Relaxed point defects in Pd5In2Al (Pbam)

Each is one defect in a periodic cell, named by the atoms that it adds and removes. Nearby atoms may have rearranged, and its site needn't be the most stable one. Unless it was free, the lattice is the bulk crystal's, which may come from another functional.

One interstitial C atom (Al8CIn16Pd40), relaxed in r2SCAN with the lattice free:
65
Lattice="-5.574 -0.0064 -8.4148 0 0 -16.8296 11.1356 -10.9441 8.4148" pbc="T T T"
Pd -1.766 -1.14 -18.959
In 1.798 -7.098 -18.907
Pd 3.14 -8.436 -16.865
Al 0.017 -5.486 -16.872
Pd -0.376 -2.936 -16.855
Al -2.777 -0.026 -16.864
In 4.639 -9.377 -14.761
In 1.871 -7.087 -14.762
Pd 4.571 -6.574 -14.755
Pd 1.045 -4.386 -14.808
In 0.946 -1.594 -14.757
Pd -1.764 -1.095 -14.748
Pd 5.575 -10.94 -12.648
Pd 3.17 -8.426 -12.648
Pd 5.958 -8.033 -12.648
Pd 2.835 -5.514 -12.648
Al 0.254 -5.282 -12.648
Pd -0.394 -2.863 -12.648
Pd 2.394 -2.611 -12.648
Al -2.772 -0.021 -12.648
Pd 7.35 -9.898 -10.575
In 4.639 -9.377 -10.535
In 1.871 -7.087 -10.534
Pd 4.571 -6.574 -10.541
Pd 1.045 -4.386 -10.487
In 3.742 -3.911 -10.533
In 0.946 -1.594 -10.539
Pd -1.764 -1.095 -10.547
Pd 3.14 -8.436 -8.431
Pd 5.922 -8.046 -8.412
Al 0.017 -5.486 -8.424
Pd 2.813 -5.489 -8.436
Pd -0.376 -2.936 -8.441
Pd 2.413 -2.56 -8.435
Al -2.777 -0.026 -8.432
Pd 0.021 -0.025 -8.449
In 4.629 -9.444 -6.361
In 1.798 -7.098 -6.389
Pd 4.537 -6.579 -6.354
Pd 7.355 -9.89 -6.34
Pd 1.016 -4.4 -6.339
In 3.727 -3.884 -6.338
In 0.947 -1.603 -6.339
Pd -1.766 -1.14 -6.337
Pd 3.164 -8.392 -4.233
Pd 5.951 -8.119 -4.233
C 4.405 -6.742 -4.233
Pd 2.708 -5.508 -4.233
Pd -0.379 -2.956 -4.233
Pd 2.404 -2.574 -4.233
Al -2.756 -0.082 -4.233
Pd 0.022 -0.048 -4.233
Pd 7.355 -9.89 -2.126
In 4.629 -9.444 -2.105
Pd 4.537 -6.579 -2.112
Pd 1.016 -4.4 -2.127
In 3.727 -3.884 -2.129
In 0.947 -1.603 -2.127
Pd 5.922 -8.046 -0.054
Pd 2.813 -5.489 -0.03
Pd 2.413 -2.56 -0.032
Pd 0.021 -0.025 -0.017
Pd 7.35 -9.898 2.109
In 3.742 -3.911 2.067
Al 5.577 -5.494 4.182

One Pd vacancy (Al8In16Pd39), relaxed in r2SCAN:
63
Lattice="-5.5611 0 8.3866 0 0 -16.7732 0 -10.9236 0" pbc="T T T"
In -0.895 -9.41 -14.75
Pd -0.997 -6.569 -14.7
Pd -2.352 -8.364 -12.615
Al 0 -5.462 -12.608
Pd -0.414 -2.897 -12.608
Pd 0 0 -12.602
Pd -3.753 -9.824 -10.489
In -0.912 -9.339 -10.495
In -3.696 -7.029 -10.475
Pd -0.99 -6.549 -10.503
In -1.85 -3.88 -10.491
Pd -1.785 -1.082 -10.492
Al -2.725 -10.896 -8.387
Pd -2.378 -8.359 -8.387
Pd -5.157 -8.047 -8.387
Al 0 -5.462 -8.387
Pd -2.756 -5.444 -8.387
Pd -0.396 -2.916 -8.387
Pd -3.169 -2.525 -8.387
Pd 0 0 -8.387
In -4.666 -1.514 -6.364
Pd -3.753 -9.824 -6.284
In -0.912 -9.339 -6.278
In -3.696 -7.029 -6.298
Pd -0.99 -6.549 -6.27
Pd -4.564 -4.354 -6.313
In -1.85 -3.88 -6.282
Pd -1.785 -1.082 -6.281
Pd -2.352 -8.364 -4.159
Pd -5.148 -8.027 -4.222
Pd -2.781 -5.462 -4.193
Al 0 -5.462 -4.165
Pd -0.414 -2.897 -4.165
Pd -3.209 -2.559 -4.228
Al -2.781 0 -4.193
Pd 0 0 -4.171
Pd -3.776 -9.842 -2.105
In -3.711 -7.044 -2.105
Pd -0.997 -6.569 -2.073
Pd -4.571 -4.374 -2.116
In -1.865 -3.894 -2.088
In -4.649 -1.584 -2.109
Pd -1.808 -1.1 -2.102
In -0.895 -9.41 -2.023
Pd -2.392 -8.399 0
Pd -5.165 -8.008 0
Pd -2.805 -5.479 0
Al 0 -5.462 0
Pd -0.404 -2.877 0
Pd -3.183 -2.564 0
Al -2.837 -0.028 0
Pd -3.776 -9.842 2.105
In -3.711 -7.044 2.105
Pd -4.571 -4.374 2.116
In -1.865 -3.894 2.088
In -4.649 -1.584 2.109
Pd -1.808 -1.1 2.102
Pd -5.148 -8.027 4.222
Pd -2.781 -5.462 4.193
Pd -3.209 -2.559 4.228
Al -2.781 0 4.193
Pd -4.564 -4.354 6.313
In -4.666 -1.514 6.364

One In vacancy (Al8In15Pd40), relaxed in r2SCAN:
63
Lattice="-5.5611 0 8.3866 0 0 -16.7732 0 -10.9236 0" pbc="T T T"
In -0.905 -9.397 -14.677
Pd -1.001 -6.564 -14.677
Pd -2.384 -8.372 -12.588
Pd -0.396 -2.875 -12.598
Al -2.748 -0.026 -12.591
Pd -3.762 -9.837 -10.488
In -0.913 -9.371 -10.506
In -3.714 -7.04 -10.479
Pd -1.004 -6.552 -10.492
In -1.856 -3.867 -10.479
Pd -1.784 -1.093 -10.463
Pd -2.383 -8.37 -8.395
Pd -5.168 -8.028 -8.377
Al -0.009 -5.457 -8.39
Al -5.554 -5.441 -8.375
Pd -2.783 -5.448 -8.388
Pd -0.41 -2.897 -8.378
Pd -5.513 -0.055 -8.353
Pd -3.235 -2.537 -8.328
Al -2.837 -0.032 -8.346
Pd -3.783 -9.838 -6.29
In -0.935 -9.357 -6.29
In -3.712 -7.02 -6.29
Pd -0.999 -6.547 -6.29
Pd -4.577 -4.295 -6.29
In -1.883 -3.864 -6.29
Pd -1.785 -1.095 -6.29
Pd -3.235 -2.537 -4.252
Pd -2.383 -8.37 -4.185
Pd -5.168 -8.028 -4.203
Al -0.009 -5.457 -4.19
Al -5.554 -5.441 -4.205
Pd -2.783 -5.448 -4.192
Pd -0.41 -2.897 -4.202
Pd -5.513 -0.055 -4.227
Al -2.837 -0.032 -4.234
Pd -3.762 -9.837 -2.092
In -0.913 -9.371 -2.074
In -3.714 -7.04 -2.101
Pd -1.004 -6.552 -2.087
Pd -4.564 -4.368 -2.097
In -1.856 -3.867 -2.101
In -4.63 -1.581 -2.099
Pd -1.784 -1.093 -2.117
Pd -2.384 -8.372 0.008
Pd -5.17 -8.023 -0.003
Pd -2.784 -5.465 0.001
Pd -0.396 -2.875 0.018
Pd -3.181 -2.565 0.004
Pd -5.551 0 0.002
Al -2.748 -0.026 0.011
Pd -3.762 -9.839 2.097
In -3.715 -7.038 2.097
Pd -4.561 -4.363 2.097
In -1.828 -3.881 2.097
In -4.622 -1.564 2.097
Pd -1.696 -1.126 2.097
Pd -5.17 -8.023 4.196
Pd -2.784 -5.465 4.193
Pd -3.181 -2.565 4.19
Pd -5.551 0 4.192
Pd -4.564 -4.368 6.29
In -4.63 -1.581 6.293

One Al vacancy (Al7In16Pd40), relaxed in r2SCAN:
63
Lattice="-5.5611 0 8.3866 0 0 -16.7732 0 -10.9236 0" pbc="T T T"
In -0.951 -9.351 -14.675
Pd -1.009 -6.573 -14.719
Pd -2.392 -8.349 -12.561
Al 0 -5.462 -12.643
Pd -0.403 -2.904 -12.615
Pd 0 0 -12.59
Pd -3.781 -9.818 -10.48
In -0.93 -9.342 -10.486
Pd -0.992 -6.56 -10.526
In -1.844 -3.881 -10.502
Pd -1.773 -1.084 -10.493
In -3.753 -6.977 -10.407
Al -2.773 -10.913 -8.387
Pd -2.394 -8.341 -8.387
Pd -5.189 -8.094 -8.387
Al 0 -5.462 -8.387
Pd -2.637 -5.439 -8.387
Pd -0.384 -2.909 -8.387
Pd -3.148 -2.557 -8.387
Pd 0 0 -8.387
In -3.753 -6.977 -6.366
Pd -3.781 -9.818 -6.293
In -0.93 -9.342 -6.287
Pd -4.552 -4.351 -6.332
In -1.844 -3.881 -6.271
In -4.61 -1.573 -6.288
Pd -1.773 -1.084 -6.281
Pd -0.992 -6.56 -6.247
Pd -2.392 -8.349 -4.212
Pd -5.158 -8.02 -4.228
Pd -2.781 -5.462 -4.193
Pd -0.403 -2.904 -4.158
Pd -3.169 -2.574 -4.174
Al -2.781 0 -4.193
Pd 0 0 -4.183
Al 0 -5.462 -4.131
Pd -3.788 -9.839 -2.106
In -0.951 -9.351 -2.098
In -3.717 -7.043 -2.116
Pd -1.009 -6.573 -2.054
Pd -4.569 -4.364 -2.139
In -4.631 -1.581 -2.1
Pd -1.78 -1.105 -2.094
In -1.808 -3.946 -2.021
Pd -2.413 -8.367 0
Pd -5.177 -8.015 0
Pd -2.924 -5.485 0
Pd -0.372 -2.83 0
Pd -3.167 -2.582 0
Al -2.788 -0.011 0
Pd 0 0 0
In -1.808 -3.946 2.021
Pd -3.788 -9.839 2.106
In -3.717 -7.043 2.116
Pd -4.569 -4.364 2.139
In -4.631 -1.581 2.1
Pd -1.78 -1.105 2.094
Pd -5.158 -8.02 4.228
Pd -2.781 -5.462 4.193
Pd -3.169 -2.574 4.174
Al -2.781 0 4.193
Pd -4.552 -4.351 6.332
In -4.61 -1.573 6.288
